Relaxed point defects in Ba3S4I2 (C2/c)

Each is one defect in a periodic cell, named by the atoms that it adds and removes. Nearby atoms may have rearranged, and its site needn't be the most stable one. Unless it was free, the lattice is the bulk crystal's, which may come from another functional.

One interstitial H atom (Ba18HI12S24, charge +1), loosely relaxed in r2SCAN+rVV10:
55
Lattice="0 10.1246 0 -8.9912 5.0623 8.028 12.8569 0 8.0639" pbc="T T T"
Ba -0.441 1.839 1.986
Ba 2.087 5.986 1.959
S 2.256 2.96 3.204
I 1.181 9.17 3.385
S -1.355 4.161 4.049
S -0.357 6.016 4.025
S 5.953 9.24 4.013
I 4.381 6.092 4.618
I -2.916 11.17 4.637
S 3.347 2.152 4.794
S -3.987 7.206 4.821
Ba 1.208 4.074 5.942
Ba 6.013 3.34 6.02
Ba -1.341 8.369 5.969
Ba -6.02 9.282 5.982
Ba 3.514 9.294 5.978
Ba 8.49 9.293 6.039
Ba -3.848 4.179 6.075
S 1.391 7.138 7.034
S -5.898 12.268 7.246
S 8.666 2.174 7.256
I -6.943 6.126 7.395
I 7.591 6.127 7.465
I 0.42 11.059 7.516
S -1.237 4.088 7.979
S -2.185 5.969 8.038
S -8.51 9.238 7.982
S 5.98 9.239 8.033
S 12.352 6.034 8.116
S 5.025 11.116 8.06
I 3.507 4.259 8.629
I -3.728 9.123 8.643
S 2.353 7.905 8.701
I 10.769 9.17 8.706
S -4.827 13.093 8.84
S 9.723 2.995 8.861
H 1.531 9.003 8.877
Ba 0.288 5.866 10.008
Ba 7.663 11.073 10.001
Ba -4.678 5.986 10.059
Ba 9.888 5.992 10.132
Ba -2.159 11.906 10.057
Ba 5.209 6.935 10.174
Ba 2.732 11.339 10.227
S 7.844 8.065 11.287
S 0.478 13.091 11.35
I -0.381 9.136 11.369
I 6.754 4.109 11.456
S -2.086 6.053 12.039
S 4.219 9.295 12.076
S 5.237 11.141 12.09
I 2.646 6.11 12.625
S 1.586 12.321 12.946
Ba 1.768 9.27 14.147
Ba 4.278 13.466 14.157

One interstitial H atom (Ba18HI12S24, charge -1), relaxed in r2SCAN+rVV10:
55
Lattice="0 10.1246 0 -8.9912 5.0623 8.028 12.8569 0 8.0639" pbc="T T T"
Ba 1.942 5.984 1.912
Ba -0.38 1.915 1.995
S 2.073 3.179 2.928
I 1.186 9.17 3.516
S -0.449 6.027 4.033
S -1.438 4.169 4.071
S 5.94 9.221 4.056
I 4.397 5.988 4.577
I -2.918 11.149 4.709
S -3.982 7.211 4.848
S 3.441 1.868 5.317
Ba 1.286 4.055 5.795
Ba 8.523 9.241 6.003
Ba -6.039 9.268 5.998
Ba 6.033 3.27 6.102
Ba -1.299 8.321 6.084
Ba -3.857 4.226 6.152
Ba 3.584 9.005 6.182
H 4.019 1.482 6.5
S -5.92 12.291 7.249
S 8.669 2.115 7.297
S 1.386 7.114 7.273
I -6.957 6.093 7.372
I 7.629 6.066 7.446
I 0.28 11.113 7.498
S -8.621 9.302 7.822
S -1.249 4.159 7.971
S 12.231 6.083 8.013
S 6.155 9.086 8.133
S -2.263 6.007 8.158
S 5.169 10.931 8.306
I -3.746 9.154 8.643
I 3.511 4.035 8.704
I 10.781 9.169 8.706
S 9.721 2.981 8.882
S 2.438 7.952 8.885
S -4.908 13.141 8.876
Ba 0.34 5.917 9.984
Ba -2.194 11.963 10.002
Ba 5.112 6.824 10.147
Ba 2.563 11.005 10.137
Ba 7.74 11.001 10.076
Ba 9.869 5.997 10.155
Ba -4.852 6.134 10.286
S 7.789 8.007 11.314
S 0.498 13.062 11.273
I -0.542 9.142 11.426
I 6.781 4.056 11.47
S -2.08 6.024 12.062
S 4.193 9.204 12.096
S 5.184 11.06 12.066
I 2.59 6.065 12.704
S 1.586 12.264 12.871
Ba 1.692 9.25 14.118
Ba 4.274 13.424 14.071

One interstitial H atom (Ba18HI12S24, atomic moments summing to 0.6 μB), loosely relaxed in r2SCAN+rVV10:
55
Lattice="0 10.1246 0 -8.9912 5.0623 8.028 12.8569 0 8.0639" pbc="T T T"
Ba -0.44 1.829 1.973
Ba 2.1 5.974 1.951
S 2.244 2.946 3.202
I 1.184 9.156 3.342
S -0.415 5.979 3.915
S -1.4 4.125 3.992
S 5.929 9.232 4.055
I 4.392 6.079 4.594
I -2.923 11.145 4.624
S 3.305 2.123 4.808
S -3.979 7.2 4.811
Ba 1.192 4.14 5.924
Ba 5.996 3.292 5.984
Ba -1.291 8.333 5.972
Ba -5.978 9.288 5.997
Ba 8.498 9.279 5.981
Ba -3.826 4.183 6.076
Ba 3.405 9.21 6.07
S 1.286 7.056 6.966
S 8.67 2.157 7.23
S -5.891 12.28 7.241
I -6.928 6.126 7.391
I 7.58 6.102 7.431
I 0.363 11.128 7.489
S -1.248 4.13 7.988
S -8.507 9.24 7.982
S 6.014 9.204 8.011
S 5.072 11.085 8.033
S -2.223 5.996 8.057
S 12.351 6.034 8.099
I 3.549 4.212 8.622
I -3.733 9.139 8.676
I 10.755 9.159 8.684
S 9.724 2.977 8.84
S -4.822 13.099 8.84
S 2.553 8.254 9.041
H 1.36 8.911 9.065
Ba 0.412 5.975 9.889
Ba 7.663 11.057 9.979
Ba -4.683 5.973 10.092
Ba 9.854 5.981 10.106
Ba -2.14 11.952 10.064
Ba 5.159 6.956 10.194
Ba 2.778 11.253 10.2
S 7.83 8.054 11.286
S 0.543 13.116 11.283
I 6.771 4.126 11.447
I -0.475 9.151 11.427
S -2.063 6.023 11.98
S 5.293 11.171 12.124
S 4.286 9.324 12.188
I 2.641 6.118 12.671
S 1.608 12.323 12.901
Ba 1.755 9.282 14.137
Ba 4.282 13.466 14.144
